Relaxed crystal structures

FeO (C2/c), relaxed in HSE06:
{"group": "C2/c", "cell": {"a": 10.217, "b": 3.087, "c": 5.282, "beta": 101.82}, "sites": [["Fe", "4c", 0.25, 0.25, 0], ["Fe", "4e", 0, 0.245, 0.25], ["O", "8f", 0.126, 0.2693, 0.5985]]}
